Relaxed structures from a DFT study of interstitial O in amorphous In-Ga oxide (In:Ga = 1:1)

They can include metastable forms and reference structures, such as a clean host or a free molecule. Learned potentials proposed many of the starting structures, and made any amorphous part.

A periodic cell (Ga36In36O109), relaxed in r2SCAN:
181
Lattice="13.2129 0 0 0 13.2129 0 0 0 13.2129" pbc="T T T"
O 5.682 0.32 0.026
O 2.777 7.89 0.147
O 1.921 10.973 0.136
O 11.764 11.603 0.056
O 12.825 3.398 0.24
Ga 13.162 5.176 0.195
In 8.136 8.422 0.189
O 8.882 12.09 0.283
In 4.612 2.182 0.46
Ga 12.58 0.007 0.593
O 2.729 0.954 0.609
O 6.298 3.648 0.57
O 10.002 7.555 0.843
O 11.119 1.162 0.88
Ga 2.856 6.243 0.947
In 13.135 10.205 0.995
In 10.009 5.488 1.211
O 6.725 7.235 1.187
In 3.106 9.606 1.28
O 1.204 5.673 1.499
Ga 2.34 12.516 1.495
Ga 6.629 0.263 1.567
O 3.46 3.547 1.645
O 8.208 1.266 1.734
O 4.476 6.023 1.878
O 8.801 9.627 1.889
Ga 9.205 11.399 1.92
O 0.473 12.189 1.879
O 0.16 1.405 2.078
In 11.868 2.834 2.084
O 3.717 11.486 2.134
O 8.324 5.017 2.315
In 2.009 2.306 2.391
In 7.328 3.196 2.382
Ga 10.19 8.54 2.44
O 1.289 9.28 2.392
O 6.491 11.83 2.406
O 5.565 1.507 2.483
O 11.477 4.852 2.527
Ga 5.542 7.457 2.578
O 4.532 8.927 2.627
O 11.678 9.585 2.551
O 10.405 12.262 3.024
O 7.775 12.021 3.124
Ga 4.176 4.383 3.18
O 2.471 0.407 3.318
Ga 1.073 5.311 3.318
O 0.626 3.551 3.555
O 9.874 7.196 3.607
In 9.304 0.756 3.666
O 5.941 4.211 3.673
In 4.869 10.727 3.684
In 0.327 0.204 3.766
O 10.884 2.11 3.794
O 2.842 5.487 3.885
In 8.109 6.077 4.077
In 4.412 0.933 4.171
O 8.3 2.629 4.24
O 0.077 6.555 4.169
O 6.319 7.115 4.208
In 0.649 8.606 4.208
O 3.452 2.82 4.251
In 11.313 10.747 4.302
In 11.337 5.973 4.521
O 6.489 9.855 4.664
O 9.411 10.364 4.908
O 12.838 11.952 4.962
O 5.325 12.502 5.095
Ga 10.219 3.167 5.191
O 9.531 4.95 5.168
O 2.426 7.706 5.185
O 12.002 8.869 5.208
In 7.545 11.546 5.293
In 6.76 3.399 5.441
O 8.642 0.03 5.535
O 0.231 1.394 5.516
Ga 0.333 3.222 5.486
O 3.821 10.428 5.47
O 11.923 4.157 5.593
Ga 6.494 8.344 5.661
Ga 2.75 5.962 5.771
O 1.133 9.945 5.931
O 5.167 2.102 6.039
O 8.304 7.827 6.024
Ga 3.558 3.213 6.109
O 1.833 4.189 6.055
Ga 2.774 9.172 6.197
O 4.375 4.953 6.283
O 7.203 5.282 6.33
Ga 9.14 9.431 6.431
Ga 0.808 11.661 6.412
O 10.391 1.915 6.615
Ga 4.246 11.862 6.635
O 2.424 12.604 6.676
O 11.171 6.674 6.787
O 7.564 2.276 7.009
Ga 11.933 8.387 6.984
O 5.453 7.715 7.087
O 7.729 10.409 7.06
In 9.055 6.24 7.188
Ga 8.947 0.748 7.254
In 12.242 1.094 7.332
Ga 5.693 5.869 7.252
Ga 5.979 1.25 7.631
O 13.162 3.044 7.649
O 2.363 6.172 7.588
O 10.565 9.559 7.597
O 13.005 12.371 7.746
O 2.995 2.523 7.782
In 11.78 4.651 7.772
O 4.529 0.144 7.854
O 4.99 10.752 7.932
O 9.762 4.496 8.018
O 2.934 8.782 7.964
Ga 2.769 0.67 8.073
O 7.289 13.127 8.091
O 10.255 12.824 8.184
In 1.708 4.195 8.341
O 13.206 8.543 8.253
Ga 1.545 7.545 8.445
In 8.053 3.485 8.615
Ga 4.65 9.071 8.616
Ga 10.362 11.065 8.743
O 0.132 5.585 8.805
O 6.234 5.068 8.878
In 6.884 11.115 8.857
O 8.313 6.978 9.04
O 8.994 1.678 9.122
O 6.154 2.224 9.314
O 1.825 0.4 9.576
O 12.187 1.079 9.595
O 6.266 9.12 9.619
O 8.843 10.564 9.666
Ga 10.415 0.863 9.937
O 3.147 4.76 9.905
In 0.07 12.458 9.881
In 4.941 3.72 10.091
O 11.604 10.974 10.14
In 7.467 0.679 10.294
Ga 7.467 5.886 10.338
O 1.391 7.556 10.289
O 1.082 10.711 10.327
In 8.396 8.641 10.381
In 12.96 9.133 10.44
O 3.818 9.15 10.433
O 8.523 4.262 10.512
O 11.757 4.346 10.579
Ga 12.851 5.923 10.556
O 11.735 7.389 10.643
O 6.414 12.191 10.667
O 1.36 2.838 10.965
O 9.492 12.977 11.088
Ga 10.162 3.994 11.354
In 3.115 7.258 11.352
In 2.784 10.754 11.418
O 3.63 12.648 11.394
O 10.542 2.152 11.467
In 12.643 2.411 11.522
O 6.266 4.727 11.463
Ga 5.549 9.127 11.458
In 2.333 1.03 11.593
Ga 2.431 4.201 11.562
O 3.885 2.705 11.74
O 8.064 6.919 11.74
O 5.18 7.31 11.727
O 0.934 5.441 11.847
O 9.902 9.088 11.936
In 10.181 11.154 11.931
O 7.721 1.811 12.028
O 7.243 9.594 12.013
O 0.229 0.469 12.139
Ga 5.266 12.159 12.092
Ga 7.549 3.597 12.311
Ga 11.227 7.794 12.468
O 3.471 5.38 12.613
O 12.719 8.887 12.632
O 4.687 10.439 12.575
In 9.389 0.921 13.019
O 9.251 4.102 12.995
O 11.592 5.976 12.975
In 5.678 5.852 13.17

A periodic cell (Ga36In36O109), relaxed in HSE06:
181
Lattice="13.2129 0 0 0 13.2129 0 0 0 13.2129" pbc="T T T"
O 5.681 0.344 0.021
O 11.778 11.613 0.059
Ga 13.179 5.173 0.195
O 2.763 7.883 0.202
In 8.13 8.423 0.18
O 1.934 10.948 0.167
O 12.807 3.408 0.263
O 8.913 12.075 0.285
In 4.599 2.19 0.456
Ga 12.585 0.016 0.597
O 2.733 0.948 0.62
O 6.296 3.627 0.574
O 9.971 7.545 0.837
O 11.117 1.166 0.875
Ga 2.871 6.21 0.943
In 13.116 10.219 1.01
In 10.017 5.481 1.195
O 6.719 7.235 1.159
In 3.047 9.58 1.361
O 1.224 5.649 1.501
Ga 2.346 12.511 1.498
Ga 6.61 0.277 1.567
O 8.195 1.257 1.74
O 3.452 3.539 1.653
O 4.492 6.008 1.859
O 8.782 9.618 1.883
Ga 9.194 11.387 1.928
O 0.481 12.202 1.872
O 0.154 1.409 2.099
In 11.86 2.822 2.089
O 3.676 11.454 2.183
O 8.334 5.003 2.301
In 2.004 2.298 2.384
In 7.321 3.195 2.384
Ga 10.17 8.533 2.429
O 1.235 9.284 2.429
O 6.493 11.848 2.413
O 5.545 1.507 2.482
O 11.439 4.824 2.536
O 11.631 9.607 2.533
Ga 5.548 7.445 2.557
O 4.54 8.915 2.636
O 10.375 12.258 3.039
O 7.749 12.002 3.112
Ga 4.18 4.364 3.185
O 2.474 0.423 3.322
Ga 1.098 5.31 3.323
O 0.647 3.554 3.554
O 9.887 7.191 3.606
In 9.291 0.754 3.662
O 5.941 4.196 3.679
In 4.878 10.718 3.691
In 0.349 0.199 3.766
O 10.858 2.107 3.782
O 2.862 5.488 3.888
In 8.139 6.061 4.048
O 0.074 6.548 4.15
In 4.412 0.94 4.169
O 8.287 2.627 4.232
O 6.372 7.113 4.166
In 0.654 8.591 4.248
O 3.464 2.816 4.261
In 11.313 10.747 4.292
In 11.342 5.949 4.488
O 6.486 9.856 4.686
O 9.425 10.361 4.917
O 12.874 11.918 4.92
O 5.303 12.508 5.078
Ga 10.219 3.158 5.182
O 9.536 4.943 5.159
O 2.433 7.7 5.19
O 12.02 8.89 5.218
In 7.57 11.533 5.277
In 6.774 3.397 5.443
O 8.623 0.035 5.522
O 0.208 1.391 5.5
Ga 0.338 3.215 5.475
O 3.832 10.423 5.472
O 11.924 4.152 5.569
Ga 6.505 8.315 5.637
Ga 2.752 5.957 5.779
O 5.184 2.122 6.047
O 1.834 4.191 6.039
O 8.311 7.837 6.038
O 1.153 9.93 5.957
Ga 3.567 3.216 6.11
Ga 2.799 9.164 6.198
O 4.362 4.96 6.317
O 7.211 5.266 6.339
Ga 9.136 9.44 6.441
Ga 0.815 11.652 6.393
O 10.391 1.904 6.606
Ga 4.248 11.871 6.623
O 2.424 12.59 6.68
O 11.173 6.674 6.771
O 7.576 2.281 7.013
Ga 11.93 8.387 6.987
O 5.469 7.699 7.054
O 7.757 10.459 7.063
Ga 8.946 0.734 7.248
In 9.058 6.246 7.183
In 12.243 1.109 7.326
Ga 5.708 5.868 7.257
Ga 5.984 1.262 7.636
O 13.15 3.054 7.617
O 2.291 6.17 7.575
O 10.566 9.556 7.595
O 2.951 2.505 7.742
In 11.788 4.674 7.717
O 13.004 12.384 7.706
O 4.527 0.161 7.831
O 4.993 10.776 7.933
O 9.781 4.513 8.013
O 2.961 8.757 7.959
Ga 2.766 0.664 8.066
O 7.29 13.145 8.096
O 10.239 12.805 8.185
In 1.696 4.192 8.314
O 13.198 8.527 8.265
Ga 1.552 7.561 8.457
In 8.09 3.475 8.6
Ga 4.628 9.127 8.657
Ga 10.349 11.051 8.749
O 0.103 5.537 8.833
O 6.245 5.081 8.891
In 6.888 11.131 8.851
O 8.337 6.987 9.034
O 9.011 1.671 9.124
O 6.163 2.236 9.312
O 1.824 0.396 9.571
O 12.19 1.051 9.578
O 6.246 9.146 9.626
O 8.828 10.541 9.651
In 0.079 12.441 9.824
Ga 10.425 0.832 9.931
O 3.147 4.687 9.859
In 4.961 3.722 10.102
O 11.608 10.965 10.127
In 7.483 0.698 10.285
Ga 7.489 5.877 10.313
O 1.41 7.571 10.294
In 8.385 8.644 10.385
O 1.075 10.722 10.364
O 8.522 4.253 10.489
In 12.97 9.132 10.453
O 3.794 9.197 10.452
Ga 12.827 5.896 10.572
O 6.414 12.23 10.644
O 11.754 4.332 10.667
O 11.76 7.39 10.67
O 1.349 2.831 11.016
O 9.507 12.954 11.09
Ga 10.138 3.946 11.345
In 3.094 7.329 11.404
O 3.612 12.676 11.405
O 10.551 2.121 11.463
Ga 2.435 4.21 11.531
O 6.278 4.727 11.474
Ga 5.548 9.165 11.467
In 2.78 10.788 11.455
In 2.314 1.041 11.596
In 12.636 2.41 11.563
O 3.889 2.717 11.743
O 8.025 6.933 11.714
O 0.935 5.438 11.842
O 5.143 7.361 11.75
O 9.908 9.091 11.934
In 10.213 11.147 11.941
O 7.755 1.812 12.021
O 7.252 9.592 12.012
Ga 5.266 12.201 12.065
O 0.233 0.496 12.167
Ga 7.54 3.588 12.332
Ga 11.237 7.807 12.481
O 4.708 10.492 12.549
O 3.47 5.402 12.579
O 12.711 8.919 12.64
In 9.395 0.892 13.018
O 9.242 4.12 12.976
O 11.628 6.021 13.037
In 5.677 5.881 13.134

A periodic cell (Ga36In36O109, charge -1, net moment 1 μB), relaxed in r2SCAN:
181
Lattice="13.2129 0 0 0 13.2129 0 0 0 13.2129" pbc="T T T"
O 3.017 7.847 0.036
O 11.87 11.541 0.036
O 12.985 3.257 0.11
In 5.909 5.885 0.103
O 1.999 10.901 0.123
O 5.776 0.14 0.232
In 8.19 8.377 0.206
Ga 12.885 5.087 0.274
O 8.943 12.111 0.256
In 4.708 2.099 0.508
O 2.777 0.9 0.638
O 6.338 3.624 0.636
Ga 12.657 13.175 0.569
O 11.163 1.065 0.84
O 10.202 7.588 0.789
Ga 2.861 6.207 0.869
In 13.185 10.152 0.986
In 9.827 5.514 1.085
O 6.552 7.573 1.264
In 3.126 9.517 1.258
O 1.189 5.674 1.395
Ga 2.409 12.466 1.504
O 3.49 3.484 1.64
Ga 6.755 0.192 1.776
O 8.282 1.341 1.799
O 11.697 4.895 1.841
O 4.492 5.988 1.848
O 8.921 9.637 1.815
In 11.877 2.789 1.922
O 0.543 12.137 1.877
Ga 9.012 11.461 1.957
O 0.166 1.35 2.079
O 3.821 11.424 2.088
O 8.224 5.192 2.337
O 1.3 9.204 2.348
In 2.004 2.279 2.368
In 7.385 3.264 2.426
Ga 10.316 8.572 2.401
O 5.603 1.436 2.557
Ga 5.425 7.471 2.684
O 11.812 9.576 2.725
O 4.243 8.803 2.846
O 7.4 12.052 2.833
O 10.257 12.234 3.102
Ga 4.141 4.378 3.163
Ga 1.014 5.337 3.207
O 2.482 0.35 3.329
O 0.587 3.569 3.482
O 9.936 7.216 3.525
In 9.352 0.851 3.703
O 10.843 2.31 3.672
O 5.893 4.174 3.679
In 0.351 0.167 3.777
O 2.787 5.502 3.841
In 4.658 10.643 3.789
O 13.152 6.573 3.957
In 8.141 6.257 4.144
In 0.483 8.606 4.146
In 4.402 0.955 4.208
O 3.379 2.808 4.245
O 8.318 2.752 4.3
O 6.24 7.099 4.282
In 11.196 10.742 4.429
O 6.4 9.829 4.54
In 11.326 6.321 4.879
O 9.281 10.254 4.863
In 7.507 11.544 5.049
O 12.687 12.025 5.014
Ga 10.208 3.343 5.129
O 5.211 12.434 5.061
O 9.547 5.109 5.155
O 2.179 7.677 5.245
O 11.847 8.63 5.345
Ga 0.257 3.276 5.412
O 8.551 0.061 5.492
O 0.157 1.439 5.481
In 6.743 3.512 5.485
O 11.905 4.268 5.576
O 3.722 10.347 5.59
Ga 2.682 5.949 5.742
Ga 6.451 8.401 5.686
O 0.982 10.007 5.828
O 5.15 2.138 6.022
O 1.771 4.203 6.036
O 8.247 7.838 6.004
Ga 3.517 3.229 6.087
O 4.35 4.957 6.204
Ga 2.552 9.147 6.245
O 7.175 5.363 6.431
Ga 0.695 11.689 6.445
O 10.338 2.025 6.499
Ga 9.085 9.504 6.54
Ga 4.156 11.861 6.649
O 2.342 12.611 6.679
O 7.539 10.421 6.916
O 11.187 6.589 7.011
O 7.511 2.387 7.071
O 5.401 7.746 7.12
Ga 8.88 0.923 7.196
Ga 11.739 8.421 7.223
O 10.848 10.343 7.208
In 12.158 1.137 7.32
Ga 5.598 5.865 7.289
In 8.974 6.418 7.416
Ga 5.941 1.325 7.646
O 2.456 6.152 7.598
O 13.09 3.066 7.665
O 4.495 0.185 7.794
O 2.948 2.537 7.761
O 12.98 12.434 7.813
In 11.678 4.609 7.931
O 9.609 4.584 8.041
O 9.891 8.573 8.036
O 2.834 8.783 7.991
O 4.86 10.812 7.998
O 7.279 0.004 8.08
Ga 2.734 0.686 8.063
O 10.295 13.131 8.131
In 1.678 4.197 8.328
O 13.194 8.586 8.293
Ga 1.475 7.434 8.466
Ga 4.627 9.056 8.526
Ga 10.457 11.387 8.717
In 7.914 3.637 8.757
O 0.193 5.67 8.764
In 6.814 11.22 8.751
O 6.081 5.027 8.899
O 8.94 1.829 9.163
O 6.081 2.221 9.356
O 8.185 6.947 9.433
O 6.324 9.217 9.484
O 8.862 10.83 9.479
O 1.893 0.359 9.611
O 12.2 1.127 9.633
Ga 10.399 1.072 9.966
O 3.077 4.81 9.96
In 0.104 12.496 9.972
In 8.565 8.877 10.099
In 4.852 3.702 10.176
O 11.62 11.085 10.154
In 7.481 0.699 10.278
O 11.699 4.339 10.259
O 1.473 7.531 10.322
O 3.909 9.027 10.393
O 1.138 10.726 10.39
Ga 12.809 5.885 10.517
O 11.781 7.42 10.546
In 13.083 9.111 10.473
O 8.537 4.366 10.699
O 6.466 12.189 10.672
Ga 7.3 5.997 10.751
O 1.412 2.816 10.858
O 9.563 13.07 11.083
In 3.296 7.105 11.223
Ga 5.66 9.05 11.311
In 12.696 2.373 11.418
In 2.9 10.684 11.405
O 10.585 2.282 11.495
Ga 10.26 4.184 11.477
O 6.191 4.61 11.536
O 5.478 7.134 11.49
O 3.709 12.595 11.481
In 2.422 1.012 11.612
Ga 2.262 4.251 11.588
O 3.915 2.598 11.801
O 9.943 9.1 11.781
O 7.387 9.36 11.849
O 0.734 5.402 11.906
In 10.245 11.219 11.943
O 0.304 0.418 12.101
O 7.649 1.76 12.056
Ga 5.37 12.117 12.141
Ga 7.592 3.561 12.335
Ga 11.198 7.757 12.327
O 3.435 5.337 12.549
O 11.237 5.708 12.524
O 7.966 6.394 12.504
O 4.841 10.343 12.486
O 12.726 8.779 12.649
In 9.386 1.008 13.026
O 9.274 3.806 13.178

A periodic cell (Ga36In36O109, charge -1, net moment 1 μB), relaxed in HSE06:
181
Lattice="13.2129 0 0 0 13.2129 0 0 0 13.2129" pbc="T T T"
O 12.93 3.271 0.128
In 5.958 5.962 0.05
O 2.924 7.842 0.138
O 11.855 11.529 0.078
O 5.804 0.13 0.247
In 8.207 8.414 0.194
O 2.004 10.879 0.168
Ga 12.856 5.096 0.274
O 8.959 12.102 0.262
In 4.737 2.083 0.508
O 6.357 3.604 0.632
Ga 12.657 13.153 0.594
O 2.791 0.883 0.658
O 11.174 1.075 0.81
O 10.18 7.594 0.803
Ga 2.87 6.139 0.852
In 13.163 10.148 1.02
In 9.848 5.519 1.073
O 6.651 7.533 1.3
O 1.185 5.641 1.376
In 3.066 9.497 1.354
Ga 2.407 12.454 1.516
O 3.493 3.474 1.62
Ga 6.763 0.185 1.793
O 8.286 1.334 1.807
O 11.684 4.89 1.844
O 4.525 5.978 1.78
O 8.909 9.644 1.822
In 11.877 2.784 1.932
O 0.544 12.138 1.892
Ga 9.014 11.463 1.963
O 0.16 1.345 2.093
O 3.779 11.396 2.152
In 2.009 2.263 2.332
O 8.27 5.155 2.327
In 7.387 3.259 2.42
Ga 10.292 8.576 2.416
O 1.253 9.223 2.413
O 5.602 1.423 2.56
Ga 5.45 7.444 2.654
O 11.775 9.589 2.724
O 4.308 8.8 2.838
O 7.403 12.042 2.844
Ga 4.148 4.348 3.146
O 10.245 12.25 3.109
Ga 1.027 5.331 3.19
O 2.478 0.371 3.337
O 0.604 3.564 3.45
O 9.948 7.217 3.542
In 9.346 0.859 3.707
O 10.822 2.317 3.66
O 5.897 4.166 3.667
In 0.375 0.172 3.788
O 2.809 5.5 3.805
In 4.682 10.629 3.815
O 13.175 6.553 3.979
In 8.169 6.237 4.099
In 4.402 0.951 4.199
O 3.396 2.805 4.225
O 6.284 7.079 4.248
In 0.492 8.585 4.206
O 8.31 2.754 4.291
In 11.206 10.765 4.406
O 6.397 9.827 4.62
In 11.337 6.312 4.883
O 9.314 10.236 4.851
O 12.735 11.99 4.987
Ga 10.207 3.341 5.13
O 9.546 5.111 5.148
In 7.548 11.526 5.054
O 5.195 12.439 5.051
O 2.227 7.686 5.22
Ga 0.245 3.278 5.357
O 11.867 8.602 5.354
O 8.56 0.055 5.481
O 0.13 1.449 5.468
In 6.743 3.5 5.471
O 11.898 4.26 5.547
O 3.695 10.363 5.58
Ga 2.682 5.949 5.715
Ga 6.452 8.336 5.674
O 0.98 9.971 5.895
O 5.152 2.146 6.013
O 1.754 4.207 5.979
O 8.245 7.842 6.029
Ga 3.512 3.222 6.061
O 4.324 4.957 6.227
Ga 2.574 9.136 6.26
O 7.156 5.33 6.437
O 10.341 2.01 6.491
Ga 9.107 9.505 6.533
Ga 0.7 11.673 6.453
Ga 4.162 11.865 6.639
O 2.343 12.587 6.694
O 7.64 10.509 6.939
O 7.515 2.36 7.042
O 11.184 6.567 7.009
O 5.415 7.722 7.119
Ga 8.884 0.904 7.192
Ga 11.759 8.399 7.227
O 10.877 10.369 7.208
In 12.162 1.156 7.323
Ga 5.598 5.845 7.306
In 8.974 6.406 7.384
Ga 5.939 1.321 7.635
O 2.381 6.149 7.555
O 2.865 2.499 7.668
O 13.054 3.084 7.672
O 4.49 0.19 7.782
O 13.001 12.475 7.8
In 11.652 4.614 7.939
O 9.581 4.572 7.998
O 9.954 8.612 7.998
O 2.87 8.743 7.993
O 4.91 10.807 7.956
O 7.279 0.013 8.086
Ga 2.724 0.676 8.056
O 10.297 13.127 8.148
In 1.647 4.202 8.237
O 13.198 8.568 8.313
Ga 1.473 7.423 8.489
Ga 4.633 9.083 8.546
In 7.904 3.608 8.706
Ga 10.452 11.377 8.728
O 0.179 5.666 8.795
In 6.837 11.226 8.755
O 6.1 5.035 8.924
O 8.943 1.823 9.164
O 6.091 2.249 9.326
O 8.23 6.969 9.401
O 6.313 9.223 9.502
O 8.871 10.806 9.5
O 1.904 0.383 9.625
O 12.21 1.118 9.662
O 3.029 4.643 9.858
Ga 10.402 1.058 9.96
In 0.124 12.501 9.952
In 8.549 8.877 10.133
In 4.855 3.697 10.224
O 11.583 4.409 10.203
O 11.631 11.097 10.156
In 7.466 0.729 10.262
O 1.494 7.57 10.334
O 3.894 9.127 10.406
O 1.135 10.743 10.429
Ga 12.689 5.901 10.501
In 13.095 9.127 10.484
O 11.76 7.484 10.556
O 8.524 4.318 10.654
Ga 7.432 5.919 10.685
O 6.471 12.22 10.657
O 1.407 2.777 11.056
O 9.587 13.063 11.095
In 3.249 7.27 11.336
Ga 5.647 9.1 11.339
O 10.602 2.279 11.489
In 12.695 2.26 11.521
Ga 10.239 4.153 11.457
Ga 2.126 4.369 11.479
O 6.208 4.665 11.543
In 2.891 10.726 11.455
O 3.718 12.6 11.495
In 2.474 1.026 11.626
O 5.34 7.244 11.631
O 4.092 2.453 11.771
O 9.93 9.12 11.813
O 0.633 5.438 11.867
O 7.383 9.385 11.854
In 10.271 11.224 11.948
O 7.684 1.757 12.046
O 0.322 0.369 12.14
Ga 5.389 12.138 12.137
Ga 7.57 3.548 12.344
Ga 11.198 7.785 12.348
O 7.968 6.465 12.412
O 3.34 5.356 12.454
O 11.243 5.75 12.529
O 4.857 10.385 12.505
O 12.722 8.802 12.666
In 9.389 0.97 13.022
O 9.261 3.865 13.125

A periodic cell (Ga36In36O109, charge -2), relaxed in r2SCAN:
181
Lattice="13.2129 0 0 0 13.2129 0 0 0 13.2129" pbc="T T T"
O 3.021 7.839 0.04
O 11.874 11.536 0.007
O 12.951 3.274 0.097
O 2.009 10.893 0.124
O 5.793 0.108 0.239
In 5.944 5.884 0.172
In 8.195 8.409 0.228
Ga 12.845 5.102 0.28
O 8.974 12.105 0.266
In 4.733 2.08 0.507
Ga 12.66 13.168 0.549
O 2.787 0.892 0.635
O 6.347 3.623 0.652
O 11.167 1.05 0.834
O 10.213 7.624 0.806
Ga 2.865 6.194 0.865
In 13.156 10.153 1.011
In 9.788 5.547 1.096
O 6.532 7.63 1.278
In 3.102 9.501 1.275
O 1.181 5.673 1.377
Ga 2.409 12.458 1.492
O 3.503 3.478 1.632
Ga 6.774 0.184 1.779
O 8.29 1.344 1.797
O 11.667 4.897 1.837
O 4.498 5.991 1.849
O 8.928 9.653 1.829
In 11.858 2.787 1.904
O 0.54 12.143 1.858
Ga 9.071 11.473 1.976
O 0.166 1.362 2.063
O 3.812 11.414 2.09
In 2.01 2.274 2.348
In 7.407 3.273 2.433
O 8.184 5.227 2.358
Ga 10.319 8.599 2.448
O 1.279 9.2 2.352
O 5.6 1.417 2.551
Ga 5.425 7.494 2.714
O 11.808 9.61 2.784
O 7.447 12.071 2.845
O 4.206 8.793 2.868
Ga 4.143 4.37 3.163
Ga 1.012 5.347 3.19
O 10.287 12.228 3.156
O 2.475 0.35 3.319
O 0.593 3.575 3.452
O 9.941 7.196 3.51
In 9.35 0.832 3.715
O 10.849 2.293 3.662
O 5.888 4.15 3.682
In 0.336 0.174 3.757
O 2.785 5.503 3.822
In 4.63 10.643 3.801
O 13.147 6.572 3.943
In 4.397 0.955 4.205
O 3.373 2.805 4.241
In 8.141 6.278 4.205
In 0.45 8.613 4.153
O 8.316 2.723 4.295
O 6.224 7.111 4.308
O 6.38 9.83 4.506
In 11.185 10.725 4.605
O 9.244 10.179 4.833
In 11.327 6.33 4.895
In 7.537 11.502 5.029
O 12.718 12.038 5.009
Ga 10.23 3.336 5.115
O 9.569 5.078 5.117
O 5.194 12.437 5.06
O 2.175 7.689 5.224
Ga 0.27 3.281 5.363
O 11.841 8.591 5.355
O 8.564 0.029 5.511
O 0.166 1.453 5.472
In 6.761 3.508 5.486
O 11.924 4.255 5.568
O 3.711 10.351 5.606
Ga 2.669 5.963 5.724
Ga 6.489 8.444 5.712
O 0.97 10.011 5.841
O 5.152 2.149 6.024
O 1.766 4.206 6.016
O 8.258 7.808 5.972
Ga 3.522 3.24 6.081
O 4.326 4.98 6.186
Ga 2.538 9.145 6.249
O 7.183 5.357 6.418
Ga 0.701 11.704 6.444
O 10.344 2.028 6.491
Ga 9.132 9.491 6.585
Ga 4.162 11.869 6.656
O 2.352 12.621 6.682
O 7.502 10.331 6.885
O 11.237 6.575 7.01
O 10.885 10.419 7.017
O 7.521 2.381 7.073
O 5.409 7.75 7.124
Ga 8.888 0.925 7.199
In 12.17 1.158 7.32
Ga 5.603 5.862 7.263
Ga 11.656 8.467 7.26
In 9.001 6.494 7.509
Ga 5.95 1.329 7.648
O 2.404 6.17 7.575
O 2.938 2.548 7.749
O 13.085 3.076 7.701
O 4.5 0.196 7.797
O 13.012 12.474 7.816
In 11.67 4.621 7.909
O 2.831 8.784 7.993
O 4.871 10.819 8.002
Ga 2.738 0.699 8.061
O 9.596 4.615 8.054
O 9.791 8.442 8.064
O 7.287 13.208 8.072
O 10.315 13.155 8.139
In 1.666 4.218 8.3
O 13.155 8.601 8.308
Ga 1.442 7.449 8.474
Ga 4.639 9.054 8.512
Ga 10.528 11.36 8.582
In 6.848 11.204 8.733
In 7.9 3.663 8.76
O 6.022 4.959 8.848
O 0.182 5.676 8.794
O 8.937 1.844 9.166
O 6.087 2.211 9.359
O 8.918 10.826 9.392
O 8.11 6.911 9.513
O 6.34 9.219 9.468
O 1.905 0.383 9.617
O 12.205 1.128 9.651
Ga 10.394 1.052 9.949
O 3.054 4.805 9.945
In 8.638 8.859 10.032
In 0.12 12.5 9.97
O 11.637 11.081 10.092
In 4.841 3.693 10.191
In 7.474 0.708 10.271
O 11.672 4.324 10.271
O 1.492 7.564 10.326
O 3.938 9.017 10.387
O 1.153 10.732 10.401
Ga 12.736 5.882 10.517
In 13.08 9.125 10.475
O 11.761 7.439 10.557
O 8.524 4.353 10.734
O 6.496 12.175 10.664
O 1.429 2.813 10.93
Ga 7.292 6.017 10.854
O 9.551 13.066 11.079
In 3.316 7.122 11.227
Ga 5.702 9.045 11.292
In 12.69 2.358 11.419
In 2.919 10.664 11.412
O 10.575 2.263 11.502
Ga 10.246 4.16 11.501
O 5.503 7.133 11.53
O 3.724 12.574 11.478
In 2.456 1.012 11.614
Ga 2.176 4.33 11.557
O 6.179 4.619 11.56
O 4.019 2.504 11.779
O 9.97 9.12 11.76
O 7.438 9.323 11.811
O 0.676 5.445 11.904
In 10.252 11.225 11.896
O 0.318 0.413 12.099
O 7.637 1.748 12.066
Ga 5.392 12.106 12.128
Ga 7.588 3.548 12.346
Ga 11.198 7.778 12.345
O 3.398 5.324 12.531
O 11.207 5.722 12.528
O 4.878 10.33 12.469
O 7.986 6.37 12.605
O 12.738 8.781 12.66
In 9.385 0.998 13.024
O 9.271 3.793 13.21
